Relaxed point defects in KLiSi2Ge4P6 (Pm)

Each is one defect in a periodic cell, named by the atoms that it adds and removes. Nearby atoms may have rearranged, and its site needn't be the most stable one. Unless it was free, the lattice is the bulk crystal's, which may come from another functional.

Li in place of one Ge atom (Ge15K4Li5P24Si8, charge +3), relaxed in r2SCAN:
56
Lattice="8.5643 -7.2067 -0.0017 -8.5643 -7.2067 0.0017 7.1597 0 -10.47" pbc="T T T"
Si 5.577 -10.838 -9.606
Si 5.631 -7.28 -9.616
Si 14.189 -7.242 -9.613
Si 5.7 -3.655 -9.648
K 10.528 -9.078 -9.403
K 1.988 -5.451 -9.42
K 1.952 -9.018 -9.33
K 10.578 -5.521 -9.102
P 7.741 -10.812 -8.959
P -0.788 -7.225 -8.967
P 7.771 -7.234 -8.922
P 7.829 -3.662 -8.931
P 4.231 -7.253 -7.868
P 4.265 -3.678 -7.931
P 4.217 -10.843 -7.822
P 12.825 -7.282 -7.83
Ge -1.093 -9.029 -7.462
Ge -1.164 -5.414 -7.488
Ge 7.383 -9.027 -7.435
Ge 7.395 -5.449 -7.406
Ge 5.024 -5.455 -6.573
Ge 5.117 -1.91 -6.614
Ge 5.083 -12.648 -6.548
Ge 5.037 -9.042 -6.526
P 9.351 -9.006 -6.121
P 0.745 -5.471 -6.124
P 9.343 -5.403 -6.056
P 0.795 -8.978 -6.029
Si 0.514 -3.636 -4.833
Si 0.44 -10.797 -4.716
Si 0.22 -7.188 -4.742
Si 9.043 -7.221 -4.732
Li -4.217 -7.358 -4.647
Li 4.699 -3.667 -4.552
Li 4.694 -7.219 -4.486
Li 4.519 -10.894 -4.38
P -1.829 -7.376 -3.708
P 2.401 -3.269 -3.698
P -1.534 -10.921 -3.606
P -1.366 -3.714 -3.586
P 7.108 -7.258 -3.547
P 2.264 -14.142 -3.34
P 2.155 -10.559 -3.296
P 1.389 -6.68 -2.852
Ge -0.87 -5.707 -2.412
Ge -1.001 -9.088 -2.274
Ge 7.784 -9.077 -2.244
Ge 7.766 -5.437 -2.198
Ge 1.693 -1.72 -2.188
Ge 1.667 -12.421 -1.829
Ge 1.405 -8.875 -1.696
Li 1.678 -4.546 -1.587
P 6.415 -9.065 -0.371
P -2.054 -5.475 -0.415
P 6.325 -5.446 -0.351
P -2.318 -9.05 -0.342

Li in place of one Ge atom (Ge15K4Li5P24Si8, charge -1), relaxed in r2SCAN:
56
Lattice="8.5643 -7.2067 -0.0017 -8.5643 -7.2067 0.0017 7.1597 0 -10.47" pbc="T T T"
Si 5.551 -10.81 -9.618
Si 5.498 -7.186 -9.639
Si 14.115 -7.204 -9.62
Si 5.498 -3.622 -9.636
K 1.859 -8.983 -9.361
K 10.424 -9.032 -9.365
K 1.844 -5.404 -9.339
K 10.433 -5.404 -9.238
P 7.671 -10.822 -8.886
P -0.894 -7.193 -8.884
P 7.641 -7.191 -8.94
P 7.641 -3.615 -8.938
P 4.155 -10.813 -7.86
P 4.128 -7.22 -7.865
P 12.718 -7.201 -7.863
P 4.128 -3.589 -7.861
Ge -1.272 -9.02 -7.425
Ge 7.293 -8.993 -7.429
Ge -1.248 -5.404 -7.36
Ge 7.266 -5.404 -7.431
Ge 4.943 -12.611 -6.512
Ge 4.95 -9.009 -6.539
Ge 4.913 -5.406 -6.549
Ge 4.949 -1.795 -6.539
P 0.689 -9.01 -6.136
P 9.253 -9.003 -6.14
P 0.737 -5.405 -6.094
P 9.228 -5.404 -6.144
Si 0.452 -10.809 -4.78
Si 9.016 -7.205 -4.781
Si 0.532 -7.218 -4.723
Si 0.532 -3.589 -4.725
Li 4.615 -10.771 -4.352
Li 4.598 -7.237 -4.427
Li 4.6 -3.56 -4.425
Li -3.948 -7.239 -4.35
P -1.459 -10.8 -3.552
P 7.105 -7.213 -3.553
P 2.33 -7.324 -3.459
P -1.414 -7.18 -3.526
P -1.414 -3.63 -3.528
P 2.329 -3.484 -3.46
P 2.214 -10.855 -3.416
P 10.778 -7.161 -3.418
Ge -0.689 -8.996 -2.217
Ge 7.873 -9.021 -2.22
Li 1.885 -5.405 -2.182
Ge 7.83 -5.404 -2.219
Ge -0.616 -5.404 -2.086
Ge 1.771 -12.612 -1.903
Ge 1.834 -9.039 -1.933
Ge 1.832 -1.77 -1.933
P -2.221 -9.017 -0.403
P 6.344 -8.999 -0.403
P -2.338 -5.403 -0.406
P 6.319 -5.404 -0.391

Li in place of one Ge atom (Ge15K4Li5P24Si8, charge -3), relaxed in r2SCAN:
56
Lattice="8.5643 -7.2067 -0.0017 -8.5643 -7.2067 0.0017 7.1597 0 -10.47" pbc="T T T"
Si 5.551 -10.834 -9.615
Si 5.605 -7.247 -9.559
Si 14.113 -7.226 -9.618
Si 5.604 -3.602 -9.557
K 10.427 -9.054 -9.312
K 1.862 -9.003 -9.304
K 1.873 -5.427 -9.267
K 10.339 -5.424 -9.259
P 7.722 -7.328 -9.033
P 7.721 -3.522 -9.033
P 7.66 -10.864 -8.842
P -0.905 -7.197 -8.844
P 4.139 -10.829 -7.867
P 12.7 -7.228 -7.872
P 4.147 -7.208 -7.828
P 4.145 -3.644 -7.827
Ge 7.315 -8.966 -7.464
Li 7.478 -5.424 -7.525
Ge 7.308 -1.884 -7.464
Ge -1.325 -5.429 -7.358
Ge 4.963 -9.02 -6.553
Ge 5.146 -5.426 -6.574
Ge 4.957 -1.828 -6.554
Ge 4.873 -12.635 -6.511
P 0.676 -9.038 -6.097
P 9.245 -9.017 -6.099
P 0.653 -5.424 -6.074
P 9.413 -5.426 -6.101
Si 0.526 -10.901 -4.782
Si 9.092 -7.156 -4.78
Si 0.435 -7.247 -4.735
Si 0.435 -3.601 -4.734
Li 4.465 -7.073 -4.559
Li 4.455 -3.783 -4.57
Li 4.579 -10.755 -4.403
Li -3.982 -7.307 -4.395
P -1.417 -10.844 -3.563
P 7.147 -7.215 -3.563
P -1.463 -7.242 -3.488
P -1.464 -3.614 -3.489
P 2.25 -10.8 -3.363
P 2.199 -7.235 -3.363
P 2.199 -3.618 -3.365
P 2.252 -0.053 -3.36
Ge -0.718 -9.07 -2.163
Ge 7.845 -8.993 -2.166
Ge 7.88 -5.425 -2.213
Ge -0.734 -5.427 -2.145
Ge 1.844 -12.633 -1.882
Ge 1.781 -5.426 -1.859
Ge 1.8 -9.032 -1.836
Ge 1.799 -1.824 -1.836
P -2.261 -9.048 -0.375
P 6.3 -9.012 -0.38
P 6.355 -5.426 -0.395
P -2.215 -5.424 -0.319

Li in place of one Ge atom (Ge15K4Li5P24Si8, charge +2, atomic moments summing to 0.5 μB), relaxed in r2SCAN:
56
Lattice="8.5643 -7.2067 -0.0017 -8.5643 -7.2067 0.0017 7.1597 0 -10.47" pbc="T T T"
Si 5.677 -3.638 -9.664
Si 5.571 -10.842 -9.618
Si 5.617 -7.283 -9.631
Si 14.181 -7.237 -9.626
K 10.519 -9.079 -9.415
K 1.958 -5.455 -9.396
K 1.935 -9.016 -9.311
K 10.573 -5.51 -9.127
P 7.725 -10.816 -8.954
P -0.808 -7.21 -8.954
P 7.753 -7.24 -8.93
P 7.804 -3.66 -8.944
P 4.219 -7.247 -7.884
P 4.252 -3.671 -7.94
P 4.212 -10.841 -7.832
P 12.821 -7.272 -7.841
Ge -1.131 -9.021 -7.469
Ge -1.198 -5.407 -7.466
Ge 7.368 -9.031 -7.436
Ge 7.374 -5.445 -7.426
Ge 5.012 -5.451 -6.583
Ge 5.085 -1.902 -6.605
Ge 5.05 -12.641 -6.53
Ge 5.021 -9.033 -6.535
P 9.339 -8.998 -6.147
P 0.729 -5.458 -6.124
P 9.317 -5.393 -6.093
P 0.763 -8.97 -6.046
Si 9.052 -7.209 -4.76
Si 0.55 -3.612 -4.821
Si 0.43 -10.796 -4.741
Si 0.217 -7.179 -4.748
Li -4.224 -7.365 -4.635
Li 4.757 -7.21 -4.475
Li 4.677 -3.658 -4.541
Li 4.534 -10.897 -4.362
P -1.832 -7.369 -3.712
P -1.532 -10.932 -3.608
P -1.327 -3.685 -3.562
P 2.402 -3.32 -3.622
P 7.151 -7.274 -3.533
P 2.241 -14.229 -3.371
P 2.145 -10.592 -3.334
P 1.393 -6.696 -2.856
Ge -0.87 -5.701 -2.418
Ge -0.998 -9.091 -2.285
Ge 7.831 -5.437 -2.201
Ge -0.65 -1.856 -2.204
Ge 1.853 -1.72 -1.971
Ge 1.752 -12.459 -1.831
Ge 1.416 -8.907 -1.721
Li 1.603 -4.52 -1.573
P -2.326 -9.054 -0.356
P 6.419 -9.051 -0.403
P -2.065 -5.473 -0.424
P 6.337 -5.443 -0.379

Li in place of one Si atom (Ge16K4Li5P24Si7, charge +1), loosely relaxed in r2SCAN:
56
Lattice="8.5643 -7.2067 -0.0017 -8.5643 -7.2067 0.0017 7.1597 0 -10.47" pbc="T T T"
Si 5.656 -7.207 -9.675
K 10.509 -9 -9.567
K 10.51 -5.422 -9.571
Si 5.726 -10.848 -9.534
Si 14.28 -7.207 -9.48
Si 5.725 -3.568 -9.535
K 1.986 -9.018 -9.289
K 1.984 -5.402 -9.29
P 7.762 -7.207 -8.953
P 7.836 -10.832 -8.756
P 7.836 -3.584 -8.76
P -0.727 -7.208 -8.701
P 4.233 -7.208 -7.936
P 4.269 -10.821 -7.843
P 12.838 -7.208 -7.759
P 4.267 -3.596 -7.844
Ge 7.362 -8.948 -7.406
Ge 7.362 -5.465 -7.407
Ge -1.094 -9.016 -7.199
Ge -1.094 -5.401 -7.196
Ge 4.999 -8.963 -6.55
Ge 4.999 -5.452 -6.55
Ge 5.047 -12.582 -6.444
Ge 5.046 -1.835 -6.447
P 9.321 -8.878 -6.138
P 9.322 -5.534 -6.139
P 0.928 -9.095 -5.84
P 0.928 -5.317 -5.835
Li -0.421 -7.209 -5.001
Si 0.456 -10.996 -4.826
Si 0.455 -3.415 -4.824
Si 8.989 -7.205 -4.675
Li -4.414 -7.21 -4.607
Li 4.555 -10.771 -4.468
Li 4.554 -3.641 -4.467
Li 4.648 -7.206 -4.363
P -1.511 -10.925 -3.632
P -1.513 -3.486 -3.631
P 2.217 -10.936 -3.453
P -2.248 -7.207 -3.469
P 7.078 -7.205 -3.467
P 2.216 -3.475 -3.451
P 10.704 -7.206 -3.249
Ge 1.326 -8.81 -3.144
Ge 1.324 -5.603 -3.145
P 2.827 -7.206 -2.57
Ge -1.076 -8.924 -2.489
Ge -1.077 -5.489 -2.49
Ge 7.823 -9.012 -2.15
Ge 7.824 -5.398 -2.15
Ge 1.732 -12.591 -1.737
Ge 1.731 -1.819 -1.736
P -2.062 -9.082 -0.36
P -2.063 -5.333 -0.361
P 6.444 -8.984 -0.258
P 6.445 -5.43 -0.259

Li in place of one Si atom (Ge16K4Li5P24Si7, charge +3), loosely relaxed in r2SCAN:
56
Lattice="8.5643 -7.2067 -0.0017 -8.5643 -7.2067 0.0017 7.1597 0 -10.47" pbc="T T T"
Li 6.093 -7.21 -10.159
Si 5.586 -11.012 -9.686
Si 5.587 -3.395 -9.685
K 10.666 -9.135 -9.59
K 10.671 -5.295 -9.551
Si 14.189 -7.206 -9.545
K 1.899 -8.932 -9.263
P 8.261 -7.21 -9.264
K 1.895 -5.49 -9.262
P 7.769 -10.925 -9.045
P 7.771 -3.489 -9.046
P -0.807 -7.209 -8.844
P 4.215 -10.906 -7.904
P 4.212 -3.503 -7.909
Ge 7.658 -8.933 -7.833
Ge 5.192 -8.822 -7.792
P 12.803 -7.209 -7.76
Ge 5.186 -5.592 -7.82
Ge 7.653 -5.484 -7.837
Ge -1.156 -9.018 -7.383
Ge -1.155 -5.4 -7.384
P 3.828 -7.206 -6.996
Ge 5.097 -12.598 -6.45
Ge 5.097 -1.819 -6.448
P 9.259 -9.068 -6.114
P 9.256 -5.351 -6.118
P 0.717 -8.979 -5.966
P 0.718 -5.438 -5.968
Si 8.997 -7.209 -4.832
Si 0.368 -10.798 -4.696
Si 0.371 -3.622 -4.692
Si 0.346 -7.207 -4.598
Li -4.049 -7.207 -4.447
Li 4.51 -7.204 -4.446
Li 4.535 -11.189 -4.158
Li 4.522 -3.227 -4.155
P 7.075 -7.211 -3.643
P -1.552 -10.847 -3.475
P 10.773 -7.206 -3.453
P -1.546 -3.575 -3.464
P -1.61 -7.203 -3.404
P 2.156 -10.811 -3.311
P 2.152 -3.603 -3.305
P 2.149 -7.201 -3.201
Ge 7.831 -8.936 -2.234
Ge 7.818 -5.482 -2.235
Ge -0.998 -9.041 -2.062
Ge -0.976 -5.378 -2.048
Ge 1.737 -12.678 -1.882
Ge 1.489 -9.04 -1.9
Ge 1.515 -5.37 -1.861
Ge 1.75 -1.735 -1.874
P 6.368 -8.866 -0.424
P 6.361 -5.544 -0.419
P -2.385 -9.184 -0.139
P -2.384 -5.229 -0.129

Li in place of one Si atom (Ge16K4Li5P24Si7, charge -1), relaxed in r2SCAN:
56
Lattice="8.5643 -7.2067 -0.0017 -8.5643 -7.2067 0.0017 7.1597 0 -10.47" pbc="T T T"
Si 5.548 -7.209 -9.654
Si 5.585 -10.807 -9.611
Si 14.183 -7.208 -9.578
Si 5.577 -3.61 -9.612
K 10.465 -9.01 -9.416
K 10.469 -5.402 -9.389
K 1.881 -9.025 -9.315
K 1.882 -5.399 -9.309
P 7.69 -7.21 -8.958
P 7.706 -10.802 -8.934
P -0.829 -7.208 -8.854
P 7.699 -3.616 -8.937
P 4.192 -10.822 -7.856
P 4.163 -7.21 -7.89
P 4.184 -3.592 -7.858
P 12.784 -7.208 -7.822
Ge 7.331 -5.411 -7.451
Ge -1.131 -9.039 -7.364
Ge 7.337 -9.008 -7.446
Ge -1.125 -5.38 -7.358
Ge 4.976 -8.993 -6.56
Ge 4.97 -5.422 -6.563
Ge 5.058 -12.596 -6.526
Ge 5.055 -1.821 -6.526
P 0.826 -9.094 -6.169
P 0.831 -5.329 -6.157
P 9.284 -8.97 -6.128
P 9.278 -5.451 -6.131
Si 0.471 -10.803 -4.871
Si 0.475 -3.616 -4.86
Si 8.987 -7.209 -4.771
Li 0.53 -7.218 -4.645
Li 4.578 -10.808 -4.425
Li -4.121 -7.207 -4.441
Li 4.666 -7.207 -4.351
Li 4.565 -3.608 -4.424
P -1.466 -10.851 -3.62
P -1.74 -7.2 -3.613
P -1.461 -3.567 -3.613
P 7.104 -7.208 -3.517
P 2.205 -10.815 -3.412
P 10.747 -7.2 -3.4
P 2.204 -3.594 -3.396
P 2.532 -7.19 -2.958
Ge -0.976 -8.94 -2.356
Ge -0.95 -5.472 -2.344
Ge 7.847 -9.023 -2.202
Ge 7.847 -5.39 -2.204
Ge 1.52 -9.006 -2.058
Ge 1.545 -5.377 -1.978
Ge 1.79 -12.609 -1.878
Ge 1.79 -1.793 -1.88
P -2.257 -9.031 -0.381
P 6.367 -9 -0.362
P -2.258 -5.388 -0.382
P 6.369 -5.415 -0.362

Li in place of one Si atom (Ge16K4Li5P24Si7, charge -3), relaxed in r2SCAN:
56
Lattice="8.5643 -7.2067 -0.0017 -8.5643 -7.2067 0.0017 7.1597 0 -10.47" pbc="T T T"
Si 5.558 -10.799 -9.724
Si 14.219 -7.208 -9.672
Si 5.559 -3.616 -9.724
Li 5.412 -7.197 -9.511
K 10.488 -9.021 -9.379
K 10.488 -5.393 -9.38
K 1.997 -8.96 -9.32
K 1.995 -5.455 -9.321
P 7.701 -10.814 -8.967
P 7.82 -7.208 -8.962
P 7.702 -3.601 -8.968
P -0.807 -7.208 -8.893
P 4.216 -10.813 -7.906
P 12.786 -7.208 -7.945
P 4.215 -3.603 -7.908
Ge 7.358 -8.949 -7.52
Ge 7.359 -5.467 -7.52
Ge -1.232 -9.036 -7.443
P 3.983 -7.208 -7.384
Ge -1.233 -5.379 -7.443
Ge 4.969 -12.616 -6.589
Ge 4.969 -1.802 -6.59
Ge 5.073 -9.097 -6.484
Ge 5.073 -5.318 -6.485
P 9.326 -9.028 -6.176
P 9.326 -5.388 -6.175
P 0.71 -9.013 -6.119
P 0.71 -5.405 -6.119
Si 0.497 -10.834 -4.786
Si 0.424 -7.209 -4.758
Li 4.19 -7.208 -4.834
Si 9.081 -7.208 -4.846
Si 0.498 -3.583 -4.787
Li -3.938 -7.207 -4.458
Li 4.647 -10.755 -4.394
Li 4.648 -3.659 -4.394
P 7.134 -7.208 -3.658
P -1.412 -10.815 -3.594
P -1.411 -3.601 -3.597
P -1.476 -7.207 -3.522
P 10.831 -7.209 -3.455
P 2.245 -10.796 -3.397
P 2.161 -7.209 -3.363
P 2.246 -3.621 -3.399
Ge 7.869 -8.989 -2.279
Ge 7.868 -5.428 -2.278
Ge -0.792 -9.035 -2.158
Ge -0.793 -5.378 -2.159
Ge 1.82 -12.633 -1.922
Ge 1.735 -9.021 -1.869
Ge 1.736 -5.396 -1.871
Ge 1.821 -1.785 -1.922
P -2.346 -9.141 -0.468
P -2.347 -5.273 -0.469
P 6.407 -8.962 -0.423
P 6.406 -5.454 -0.423

Li in place of one Si atom (Ge16K4Li5P24Si7, charge +2, atomic moments summing to 0.6 μB), loosely relaxed in r2SCAN:
56
Lattice="8.5643 -7.2067 -0.0017 -8.5643 -7.2067 0.0017 7.1597 0 -10.47" pbc="T T T"
Li 6.129 -7.211 -10.163
Si 5.579 -11.006 -9.686
Si 5.58 -3.402 -9.686
K 10.661 -9.127 -9.561
Si 14.183 -7.206 -9.553
K 10.664 -5.297 -9.533
K 1.887 -8.935 -9.273
K 1.884 -5.484 -9.269
P 8.288 -7.21 -9.239
P 7.756 -10.926 -9.035
P 7.757 -3.488 -9.036
P -0.824 -7.209 -8.834
P 4.204 -10.902 -7.907
P 4.203 -3.507 -7.91
Ge 7.637 -8.925 -7.827
Ge 5.179 -8.814 -7.792
P 12.791 -7.209 -7.768
Ge 5.176 -5.6 -7.813
Ge 7.633 -5.49 -7.831
Ge -1.182 -9.022 -7.376
Ge -1.182 -5.395 -7.377
P 3.793 -7.206 -7.005
Ge 5.073 -12.601 -6.447
Ge 5.073 -1.815 -6.444
P 9.24 -9.065 -6.121
P 9.237 -5.352 -6.124
P 0.702 -8.985 -5.987
P 0.702 -5.431 -5.988
Si 8.992 -7.208 -4.838
Si 0.367 -10.799 -4.703
Si 0.369 -3.619 -4.7
Si 0.35 -7.207 -4.615
Li 4.48 -7.205 -4.452
Li -4.038 -7.207 -4.426
Li 4.527 -11.19 -4.157
Li 4.519 -3.227 -4.158
P 7.074 -7.209 -3.639
P -1.543 -10.841 -3.467
P 10.766 -7.207 -3.47
P -1.54 -3.58 -3.46
P -1.591 -7.205 -3.396
P 2.143 -10.82 -3.333
P 2.142 -3.598 -3.329
P 2.13 -7.201 -3.228
Ge 7.84 -8.939 -2.235
Ge 7.836 -5.478 -2.234
Ge -0.929 -9.04 -2.056
Ge -0.914 -5.379 -2.046
Ge 1.765 -12.681 -1.884
Ge 1.574 -9.045 -1.852
Ge 1.769 -1.736 -1.882
Ge 1.592 -5.365 -1.826
P 6.364 -8.871 -0.428
P 6.361 -5.54 -0.424
P -2.371 -9.174 -0.148
P -2.37 -5.24 -0.139

Li in place of one Si atom (Ge16K4Li5P24Si7, charge -2, atomic moments summing to 0.5 μB), loosely relaxed in r2SCAN:
56
Lattice="8.5643 -7.2067 -0.0017 -8.5643 -7.2067 0.0017 7.1597 0 -10.47" pbc="T T T"
Si 5.551 -10.798 -9.718
Si 14.21 -7.208 -9.658
Si 5.55 -3.617 -9.718
Li 5.476 -7.207 -9.575
K 10.518 -9.034 -9.41
K 10.518 -5.381 -9.41
K 1.964 -8.973 -9.338
K 1.964 -5.443 -9.338
P 7.697 -10.82 -8.965
P 7.862 -7.209 -9.003
P 7.697 -3.596 -8.966
P -0.818 -7.208 -8.884
P 4.21 -10.81 -7.893
P 12.776 -7.208 -7.926
P 4.211 -3.605 -7.893
Ge 7.434 -8.94 -7.554
Ge 7.435 -5.477 -7.556
Ge -1.238 -9.033 -7.432
P 4.019 -7.208 -7.414
Ge -1.238 -5.383 -7.432
Ge 4.969 -12.619 -6.57
Ge 5.128 -9.065 -6.565
Ge 5.129 -5.351 -6.566
Ge 4.969 -1.796 -6.57
P 9.334 -9.028 -6.155
P 9.333 -5.388 -6.155
P 0.703 -9.003 -6.112
P 0.704 -5.412 -6.112
Si 0.484 -10.822 -4.779
Li 4.266 -7.207 -4.753
Si 9.069 -7.208 -4.824
Si 0.484 -3.594 -4.779
Si 0.409 -7.207 -4.743
Li 4.634 -10.789 -4.404
Li -3.956 -7.207 -4.434
Li 4.634 -3.625 -4.405
P -1.432 -10.823 -3.599
P 7.124 -7.207 -3.639
P -1.432 -3.592 -3.599
P -1.498 -7.208 -3.519
P 2.233 -10.788 -3.394
P 2.154 -7.208 -3.355
P 10.819 -7.208 -3.436
P 2.234 -3.628 -3.394
Ge 7.857 -8.994 -2.27
Ge 7.857 -5.421 -2.27
Ge -0.816 -9.039 -2.162
Ge -0.816 -5.377 -2.163
Ge 1.806 -12.623 -1.916
Ge 1.711 -9.019 -1.862
Ge 1.711 -5.397 -1.862
Ge 1.805 -1.794 -1.916
P -2.36 -9.143 -0.459
P -2.36 -5.273 -0.459
P 6.399 -8.963 -0.412
P 6.399 -5.452 -0.412

Li in place of one P atom (Ge16K4Li5P23Si8, charge +2), relaxed in r2SCAN:
56
Lattice="8.5643 -7.2067 -0.0017 -8.5643 -7.2067 0.0017 7.1597 0 -10.47" pbc="T T T"
Si 14.117 -7.172 -9.65
Si 5.684 -7.007 -9.661
Si 5.558 -3.575 -9.714
Si 5.573 -10.722 -9.597
K 1.88 -9.044 -9.457
K 1.898 -5.471 -9.506
K 10.523 -9.077 -9.429
K 10.527 -5.387 -9.391
P 7.859 -7.23 -9.06
P -0.878 -7.209 -8.953
P 7.691 -3.609 -8.987
P 7.709 -10.789 -8.931
P 4.144 -3.788 -7.974
P 12.73 -7.249 -7.872
P 4.199 -10.676 -7.804
Ge 7.407 -5.469 -7.553
Ge -1.256 -9.029 -7.485
Ge 7.408 -8.949 -7.487
Ge -1.246 -5.401 -7.473
Ge 4.996 -6.08 -7.42
Ge 4.978 -1.944 -6.575
Ge 4.992 -12.613 -6.536
Ge 5.155 -8.998 -6.362
P 9.348 -8.929 -6.188
P 0.693 -5.402 -6.152
P 0.678 -8.946 -6.143
P 9.259 -5.342 -6.137
Li 2.821 -7.183 -5.965
Si 0.509 -3.533 -4.85
Si 0.457 -10.75 -4.772
Si 0.337 -7.172 -4.774
Si 9.047 -7.156 -4.798
Li -4.038 -7.279 -4.527
Li 4.65 -3.357 -4.272
Li 4.581 -11.273 -4.225
Li 4.689 -7.898 -3.785
P -1.427 -3.513 -3.664
P -1.538 -7.163 -3.553
P 7.142 -7.136 -3.559
P -1.443 -10.742 -3.521
P 2.166 -7.162 -3.476
P 2.26 -3.552 -3.482
P 2.225 -10.755 -3.422
P 10.81 -7.14 -3.442
Ge 7.888 -8.96 -2.256
Ge -0.708 -5.324 -2.325
Ge -0.695 -12.548 -2.195
Ge -0.752 -8.921 -2.171
Ge 1.799 -5.334 -1.969
Ge 1.834 -1.761 -1.961
Ge 1.809 -12.562 -1.92
Ge 1.786 -8.949 -1.921
P 6.345 -8.956 -0.46
P -2.18 -5.335 -0.525
P 6.347 -5.323 -0.38
P -2.234 -8.877 -0.305

Li in place of one P atom (Ge16K4Li5P23Si8, charge +4), loosely relaxed in r2SCAN:
56
Lattice="8.5643 -7.2067 -0.0017 -8.5643 -7.2067 0.0017 7.1597 0 -10.47" pbc="T T T"
Si 5.771 -10.764 -9.828
Si 5.598 -7.181 -9.614
Si 5.56 -3.702 -9.568
K 1.978 -5.416 -9.513
K 10.443 -5.441 -9.377
K 1.969 -9.068 -9.324
Si 14.197 -7.613 -9.179
K 10.462 -8.971 -9.091
P 7.851 -10.798 -8.967
P -0.778 -7.175 -8.947
P 7.725 -7.183 -8.92
P 7.723 -3.616 -8.947
P 4.283 -10.951 -8.143
P 4.172 -7.201 -7.889
P 4.171 -3.622 -7.818
P 12.697 -7.112 -7.704
Ge -1.122 -9.03 -7.454
Ge 7.323 -8.993 -7.47
Ge -1.126 -5.361 -7.445
Ge 7.347 -5.39 -7.413
Ge 4.942 -9.123 -6.732
Ge 5.112 -12.492 -6.561
Ge 5.071 -1.819 -6.576
Ge 5.016 -5.411 -6.538
P 0.796 -8.953 -6.095
P 0.806 -5.278 -6.115
P 9.172 -8.858 -6.006
P 9.266 -5.353 -6.035
Si 0.543 -7.099 -4.784
Si 0.48 -10.733 -4.716
Li 4.441 -7.107 -4.702
Si 0.437 -3.499 -4.719
Si 8.862 -7.07 -4.626
Li 4.66 -10.828 -4.53
Li -3.931 -7.14 -4.414
Li 4.59 -3.744 -4.311
P -1.385 -7.068 -3.6
P -1.416 -10.689 -3.456
P -1.465 -3.475 -3.459
P 2.291 -7.115 -3.365
P 2.231 -3.474 -3.387
P 2.327 -10.641 -3.333
P 10.772 -7.146 -3.342
P 7.011 -7.026 -3.197
Ge 1.389 -12.473 -2.339
Ge -0.721 -8.833 -2.226
Ge -0.671 -5.307 -2.192
Ge 7.88 -8.921 -2.072
Li 4.531 -8.503 -2.087
Ge 1.839 -5.283 -1.88
Ge -1.005 -12.316 -1.773
Ge 1.753 -8.846 -1.805
Ge 1.811 -1.757 -1.798
P -2.195 -8.958 -0.43
P -2.205 -5.426 -0.42
P 6.341 -9.044 -0.273

Li in place of one P atom (Ge16K4Li5P23Si8, charge -2), relaxed in r2SCAN:
56
Lattice="8.5643 -7.2067 -0.0017 -8.5643 -7.2067 0.0017 7.1597 0 -10.47" pbc="T T T"
Si 14.15 -7.211 -9.66
Si 5.697 -7.208 -9.596
Si 5.633 -10.837 -9.539
Si 5.633 -3.577 -9.547
K 1.941 -9.008 -9.447
K 1.947 -5.403 -9.419
K 10.563 -9.04 -9.321
K 10.567 -5.378 -9.321
P 7.775 -10.82 -8.87
P -0.83 -7.206 -8.93
P 7.775 -3.597 -8.877
P 7.808 -7.211 -8.844
P 12.799 -7.208 -7.863
P 4.342 -7.209 -7.804
P 4.279 -3.658 -7.751
P 4.273 -10.757 -7.749
Ge -1.184 -8.989 -7.419
Ge 7.488 -9.03 -7.351
Ge -1.189 -5.429 -7.413
Ge 7.492 -5.388 -7.358
Ge 5.028 -12.635 -6.497
Ge 5.034 -1.781 -6.5
Ge 5.165 -8.966 -6.414
Ge 5.17 -5.45 -6.418
P 0.738 -8.951 -6.067
P 9.449 -9.035 -6.096
P 0.736 -5.467 -6.063
P 9.452 -5.382 -6.102
Li 2.938 -7.206 -5.742
Si 0.522 -10.808 -4.754
Si 0.349 -7.21 -4.668
Si 8.884 -7.205 -4.721
Si 0.516 -3.609 -4.749
Li -4.091 -7.204 -4.373
Li 4.62 -10.817 -4.342
Li 4.616 -3.585 -4.337
Li 6.407 -7.179 -3.977
P -1.412 -10.767 -3.575
P -1.424 -3.669 -3.584
P 2.251 -10.822 -3.354
P -1.526 -7.212 -3.423
P 2.173 -7.204 -3.377
P 10.707 -7.204 -3.384
P 2.239 -3.584 -3.344
Ge 7.623 -8.832 -2.451
Ge 7.682 -5.579 -2.416
Ge -0.673 -9.04 -2.188
Ge -0.677 -5.383 -2.186
Ge 1.61 -12.608 -1.878
Ge 1.833 -9.018 -1.863
Ge 1.827 -5.395 -1.858
Ge 1.556 -1.79 -1.889
P 6.388 -9.057 -0.363
P 6.404 -5.359 -0.362
P -2.128 -9.021 -0.315
P -2.132 -5.397 -0.315

Li in place of one P atom (Ge16K4Li5P23Si8, charge +1, atomic moments summing to 0.5 μB), relaxed in r2SCAN:
56
Lattice="8.5643 -7.2067 -0.0017 -8.5643 -7.2067 0.0017 7.1597 0 -10.47" pbc="T T T"
Si 14.135 -7.168 -9.674
Si 5.582 -3.537 -9.745
Si 5.551 -10.733 -9.592
Si 5.609 -6.978 -9.543
K 1.903 -5.446 -9.498
K 1.904 -9.044 -9.42
K 10.471 -9.04 -9.415
K 10.479 -5.43 -9.378
P 7.774 -7.227 -8.956
P 7.701 -3.599 -8.982
P 7.681 -10.771 -8.911
P -0.866 -7.193 -8.95
P 4.151 -3.695 -8.053
P 12.735 -7.275 -7.916
P 4.159 -10.799 -7.825
Ge -1.256 -9.016 -7.49
Ge -1.26 -5.393 -7.465
Ge 7.317 -5.426 -7.506
Ge 7.294 -8.979 -7.412
Ge 4.856 -5.907 -7.298
Ge 4.96 -12.668 -6.573
Ge 4.956 -1.922 -6.616
Ge 5.041 -9.153 -6.356
P 9.298 -8.949 -6.186
P 0.694 -5.405 -6.152
P 0.682 -8.944 -6.146
P 9.225 -5.327 -6.144
Li 2.888 -7.196 -5.989
Si 0.464 -10.745 -4.768
Si 0.365 -7.175 -4.771
Si 9.051 -7.155 -4.817
Si 0.515 -3.546 -4.833
Li -3.996 -7.276 -4.509
Li 4.663 -3.451 -4.382
Li 4.636 -11.162 -4.346
Li 4.729 -7.935 -3.896
P 7.161 -7.145 -3.573
P -1.392 -3.549 -3.61
P -1.432 -10.73 -3.51
P -1.494 -7.16 -3.522
P 2.205 -7.175 -3.488
P 10.824 -7.143 -3.469
P 2.291 -3.564 -3.493
P 2.244 -10.751 -3.432
Ge 7.932 -8.957 -2.269
Ge -0.644 -5.341 -2.275
Ge -0.684 -12.552 -2.209
Ge -0.735 -8.92 -2.134
Ge 1.871 -5.352 -1.969
Ge 1.877 -1.761 -1.975
Ge 1.826 -12.567 -1.943
Ge 1.816 -8.948 -1.921
P 6.381 -8.931 -0.5
P -2.15 -5.33 -0.501
P 6.357 -5.325 -0.401
P -2.235 -8.858 -0.266
